Relaxed crystal structures

Na2Li2Zn15 (R-3m), relaxed in r2SCAN:
{"group": "R-3m", "cell": {"a": 8.993, "c": 12.813}, "sites": [["Na", "6c", 0, 0, 0.3442], ["Li", "6c", 0, 0, 0.1009], ["Zn", "9d", 0.5, 0, 0.5], ["Zn", "18f", 0.3022, 0, 0], ["Zn", "18h", 0.1653, 0.8347, 0.4886]]}

Y2Cu9Zn8 (R-3m), relaxed in r2SCAN:
{"group": "R-3m", "cell": {"a": 8.685, "c": 12.459}, "sites": [["Y", "6c", 0, 0, 0.3518], ["Zn", "6c", 0, 0, 0.1072], ["Cu", "9d", 0.5, 0, 0.5], ["Zn", "18f", 0.3027, 0, 0], ["Cu", "18h", 0.1665, 0.8335, 0.4882]]}

Y2Cu3Zn14 (R-3m), relaxed in r2SCAN:
{"group": "R-3m", "cell": {"a": 8.76, "c": 12.861}, "sites": [["Y", "6c", 0, 0, 0.3375], ["Zn", "6c", 0, 0, 0.1019], ["Cu", "9d", 0.5, 0, 0.5], ["Zn", "18f", 0.2947, 0, 0], ["Zn", "18h", 0.1663, 0.8337, 0.4859]]}

Y2Zn15Al2 (R-3m), relaxed in r2SCAN:
{"group": "R-3m", "cell": {"a": 8.904, "c": 12.96}, "sites": [["Y", "6c", 0, 0, 0.337], ["Al", "6c", 0, 0, 0.1001], ["Zn", "9d", 0.5, 0, 0.5], ["Zn", "18f", 0.299, 0, 0], ["Zn", "18h", 0.162, 0.838, 0.487]]}

Y2Cu3Zn8Al6 (R-3m), relaxed in r2SCAN:
{"group": "R-3m", "cell": {"a": 8.888, "c": 12.88}, "sites": [["Y", "6c", 0, 0, 0.3439], ["Zn", "6c", 0, 0, 0.1008], ["Cu", "9d", 0.5, 0, 0.5], ["Zn", "18f", 0.2923, 0, 0], ["Al", "18h", 0.1695, 0.8305, 0.4856]]}

Y2Cu3Zn12Si2 (R-3m), relaxed in r2SCAN:
{"group": "R-3m", "cell": {"a": 8.797, "c": 12.678}, "sites": [["Y", "6c", 0, 0, 0.3322], ["Si", "6c", 0, 0, 0.0968], ["Cu", "9d", 0.5, 0, 0.5], ["Zn", "18f", 0.3064, 0, 0], ["Zn", "18h", 0.1645, 0.8355, 0.4903]]}

Lu2Cu3Zn8Al6 (R-3m), relaxed in r2SCAN:
{"group": "R-3m", "cell": {"a": 8.833, "c": 12.798}, "sites": [["Lu", "6c", 0, 0, 0.345], ["Zn", "6c", 0, 0, 0.1019], ["Cu", "9d", 0.5, 0, 0.5], ["Zn", "18f", 0.2942, 0, 0], ["Al", "18h", 0.1689, 0.8311, 0.4845]]}

Ca2Cu3Zn8Al6 (R-3m), relaxed in PBEsol:
{"group": "R-3m", "cell": {"a": 8.918, "c": 12.9}, "sites": [["Ca", "6c", 0, 0, 0.3428], ["Zn", "6c", 0, 0, 0.1017], ["Cu", "9d", 0.5, 0, 0.5], ["Zn", "18f", 0.2903, 0, 0], ["Al", "18h", 0.1708, 0.8292, 0.4846]]}

Y2Cu3Zn8Al6 (R-3m), relaxed in PBEsol:
{"group": "R-3m", "cell": {"a": 8.834, "c": 12.825}, "sites": [["Y", "6c", 0, 0, 0.338], ["Zn", "6c", 0, 0, 0.1014], ["Cu", "9d", 0.5, 0, 0.5], ["Al", "18f", 0.3009, 0, 0], ["Zn", "18h", 0.1645, 0.8355, 0.4873]]}

Y2Cu3Zn8Ga6 (R-3m), relaxed in PBEsol:
{"group": "R-3m", "cell": {"a": 8.827, "c": 12.849}, "sites": [["Y", "6c", 0, 0, 0.3412], ["Zn", "6c", 0, 0, 0.1007], ["Cu", "9d", 0.5, 0, 0.5], ["Zn", "18f", 0.2878, 0, 0], ["Ga", "18h", 0.1676, 0.8324, 0.4794]]}

Sc2Cu3Zn8Al6 (R-3m), relaxed in PBEsol:
{"group": "R-3m", "cell": {"a": 8.756, "c": 12.692}, "sites": [["Sc", "6c", 0, 0, 0.3453], ["Zn", "6c", 0, 0, 0.1036], ["Cu", "9d", 0.5, 0, 0.5], ["Zn", "18f", 0.2944, 0, 0], ["Al", "18h", 0.1685, 0.8315, 0.4817]]}

Sr2Cu3Zn8Al6 (R-3m), relaxed in PBEsol:
{"group": "R-3m", "cell": {"a": 9.02, "c": 13.052}, "sites": [["Sr", "6c", 0, 0, 0.343], ["Zn", "6c", 0, 0, 0.1007], ["Cu", "9d", 0.5, 0, 0.5], ["Zn", "18f", 0.2868, 0, 0], ["Al", "18h", 0.1717, 0.8283, 0.4869]]}

Yb2Cu3Zn8Al6 (R-3m), relaxed in r2SCAN:
{"group": "R-3m", "cell": {"a": 8.886, "c": 12.883}, "sites": [["Yb", "6c", 0, 0, 0.343], ["Zn", "6c", 0, 0, 0.1023], ["Cu", "9d", 0.5, 0, 0.5], ["Zn", "18f", 0.2922, 0, 0], ["Al", "18h", 0.1697, 0.8303, 0.4851]]}

Ca2Cu3Zn8Al6 (R-3m), relaxed in r2SCAN:
{"group": "R-3m", "cell": {"a": 8.95, "c": 12.969}, "sites": [["Ca", "6c", 0, 0, 0.3429], ["Zn", "6c", 0, 0, 0.1015], ["Cu", "9d", 0.5, 0, 0.5], ["Zn", "18f", 0.2907, 0, 0], ["Al", "18h", 0.1707, 0.8293, 0.4862]]}

Ca2Cu3Zn8Al6 (P-1), relaxed in r2SCAN:
{"group": "P-1", "cell": {"a": 6.705, "b": 6.717, "c": 6.749, "alpha": 83.26, "beta": 82.9, "gamma": 82.91}, "sites": [["Ca", "2i", 0.1625, 0.6581, 0.6552], ["Cu", "1a", 0, 0, 0], ["Cu", "1e", 0.5, 0.5, 0], ["Cu", "1f", 0.5, 0, 0.5], ["Zn", "2i", 0.1549, 0.6528, 0.1571], ["Zn", "2i", 0.2082, 0.9995, 0.2929], ["Zn", "2i", 0.3494, 0.3488, 0.3462], ["Zn", "2i", 0.5004, 0.7029, 0.2965], ["Al", "2i", 0.1539, 0.1526, 0.6511], ["Al", "2i", 0.2031, 0.2977, 0.0023], ["Al", "2i", 0.3987, 0.8962, 0.8985]]}

Ca2Cu3Zn8Al6 (Cmcm), relaxed in r2SCAN:
{"group": "Cmcm", "cell": {"a": 8.904, "b": 15.401, "c": 8.696}, "sites": [["Ca", "4c", 0, 0.0015, 0.25], ["Ca", "4c", 0, 0.6682, 0.25], ["Al", "8f", 0, 0.334, 0.0985], ["Cu", "4b", 0, 0.5, 0], ["Cu", "8d", 0.25, 0.25, 0], ["Al", "8f", 0, 0.1667, 0.983], ["Zn", "16h", 0.2485, 0.917, 0.9793], ["Zn", "8g", 0.2946, 0.3327, 0.25], ["Al", "8g", 0.1498, 0.4809, 0.25], ["Zn", "8g", 0.1491, 0.1854, 0.25]]}
